Relaxed surfaces of Cu2O3 (Fdd2)

Miller indices refer to the conventional cell with roughly a = 11.8 Å, b = 9.7 Å, c = 3.5 Å. A slab's termination, or an adsorbate's site, needn't be the most stable one. Unless it was free, the lattice is the bulk crystal's, which may come from another functional.

A (310) slab (72 Cu and 108 O atoms), relaxed in r2SCAN:
180
Lattice="10.3391 0 0 0 15.5452 0 0 0 24.9378" pbc="T T F"
O 3.19 13.281 7.446
O 4.579 4.077 7.501
O 6.66 13.185 7.477
O 10.106 13.245 7.453
O 3.343 1.626 7.579
O 6.687 1.554 7.631
O 10.077 1.648 7.612
O 7.195 14.438 7.578
O 0.3 14.497 7.562
O 3.767 14.512 7.584
O 7.496 4.212 7.675
O 0.401 4.339 7.655
Cu 5.465 9.418 7.747
Cu 1.848 8.591 7.779
O 7.286 9.672 7.763
O 3.747 9.846 7.764
O 0.708 9.927 7.791
Cu 1.672 5.615 7.933
O 6.765 6.928 7.905
O 2.841 7.027 7.866
Cu 8.374 8.193 7.88
Cu 5.868 5.246 7.989
O 9.769 6.956 8.004
Cu 9.032 5.213 8.152
Cu 0.918 2.73 8.447
Cu 4.612 2.588 8.458
Cu 7.848 2.612 8.503
Cu 6.164 0.148 8.649
Cu 9.593 0.212 8.621
Cu 2.724 0.265 8.604
Cu 7.926 13.245 8.834
Cu 1.027 13.305 8.819
Cu 4.433 13.272 8.819
O 9.28 8.891 9.436
O 1.497 1.3 9.485
O 4.756 5.971 9.488
O 5.795 8.785 9.526
Cu 0.11 10.279 9.472
Cu 3.417 10.251 9.525
O 4.956 1.168 9.601
O 8.38 1.198 9.583
Cu 3.503 7.323 9.635
O 2.356 8.773 9.619
Cu 7.005 10.196 9.577
O 4.727 11.602 9.569
O 8.257 11.592 9.611
O 1.376 11.665 9.62
O 2.063 3.636 9.664
O 8.134 5.95 9.747
O 1.194 6.054 9.711
Cu 6.861 7.281 9.728
O 5.714 14.265 9.72
O 9.172 14.314 9.704
O 2.239 14.386 9.699
O 5.616 3.52 9.768
O 8.948 3.546 9.759
Cu 10.311 7.397 9.759
Cu 4.343 4.566 10.62
Cu 0.853 4.583 10.712
Cu 9.467 2.096 10.818
Cu 2.549 2.174 10.76
Cu 7.727 4.52 10.765
Cu 6.018 2.069 10.856
O 3.002 10.516 11.312
O 6.443 10.518 11.302
O 9.944 10.507 11.281
O 3.95 7.896 11.395
Cu 1.749 11.888 11.432
Cu 5.15 11.883 11.369
Cu 8.676 11.878 11.406
O 0.66 13.308 11.407
O 4.05 13.305 11.357
O 7.579 13.294 11.39
O 3.175 5.549 11.544
O 0.458 7.929 11.483
O 7.29 7.875 11.46
Cu 1.772 14.712 11.476
Cu 5.209 14.681 11.462
Cu 8.709 14.685 11.474
O 9.979 0.501 11.628
O 3 0.568 11.606
O 6.5 0.476 11.651
O 0.455 3.085 11.694
O 3.869 3.135 11.689
O 6.553 5.474 11.711
O 10.051 5.521 11.717
O 7.337 3.042 11.767
Cu 2.625 8.944 12.282
Cu 5.988 8.947 12.261
Cu 9.466 8.957 12.261
Cu 0.888 6.511 12.636
Cu 4.306 6.497 12.56
Cu 7.715 6.478 12.632
O 5.586 12.4 13.109
O 4.826 9.954 13.177
O 8.302 9.964 13.165
O 2.16 12.308 13.207
O 9.088 12.366 13.169
O 4.727 14.961 13.219
O 1.486 9.873 13.319
O 1.331 14.892 13.275
O 8.251 14.937 13.257
Cu 0.081 0.721 13.42
Cu 6.965 0.743 13.425
Cu 3.473 0.793 13.381
O 2.268 7.541 13.441
O 9.028 7.533 13.414
O 5.57 7.558 13.436
O 5.822 2.129 13.519
O 9.297 2.119 13.491
O 2.341 2.179 13.476
Cu 0.05 3.54 13.46
Cu 3.443 3.594 13.464
Cu 6.915 3.552 13.507
O 1.332 4.918 13.554
O 4.714 4.949 13.562
O 8.175 4.928 13.625
Cu 4.269 13.369 14.028
Cu 5.996 10.923 14.113
Cu 0.851 13.285 14.119
Cu 7.746 13.342 14.058
Cu 9.47 10.876 14.163
Cu 2.63 10.868 14.261
O 3.964 1.166 15.142
Cu 8.571 8.055 15.138
O 6.403 9.497 15.14
O 3.89 11.919 15.128
O 7.22 11.896 15.117
O 0.549 1.071 15.188
O 7.441 1.132 15.184
O 0.658 6.667 15.221
Cu 1.808 8.115 15.212
Cu 5.126 8.167 15.16
O 9.799 9.396 15.159
O 0.353 11.817 15.204
O 3.028 3.839 15.288
O 10.002 3.787 15.26
O 6.5 3.852 15.291
Cu 1.721 5.191 15.341
Cu 5.257 5.258 15.305
O 6.659 14.243 15.292
O 3.213 14.264 15.288
Cu 8.724 5.166 15.415
O 4.05 6.671 15.364
O 3.051 9.468 15.387
O 10.133 14.159 15.392
O 7.556 6.554 15.473
Cu 2.712 2.178 16.05
Cu 9.656 2.143 16.06
Cu 6.185 2.193 16.056
Cu 4.423 15.291 16.221
Cu 1.016 15.188 16.287
Cu 7.872 15.232 16.256
Cu 9.551 12.723 16.423
Cu 2.881 12.848 16.437
Cu 6.12 12.834 16.374
Cu 7.326 10.251 16.718
O 8.037 8.499 16.89
Cu 10.312 9.834 16.924
Cu 4.15 10.2 16.906
Cu 6.635 7.266 17.007
O 1.14 8.416 16.976
O 5.039 8.515 16.99
O 9.35 5.518 17.082
O 2.015 5.593 17.111
O 5.549 5.783 17.121
Cu 3.73 6.04 17.144
Cu 0.157 6.847 17.076
O 9.039 11.11 17.209
O 5.775 11.237 17.209
O 4.958 13.891 17.244
O 8.924 0.945 17.31
O 2.055 0.951 17.305
O 5.449 0.994 17.299
O 1.617 13.82 17.315
O 8.364 13.796 17.26
O 1.48 2.183 17.436
O 4.912 2.246 17.403
O 8.393 2.196 17.422
O 2.849 11.357 17.391
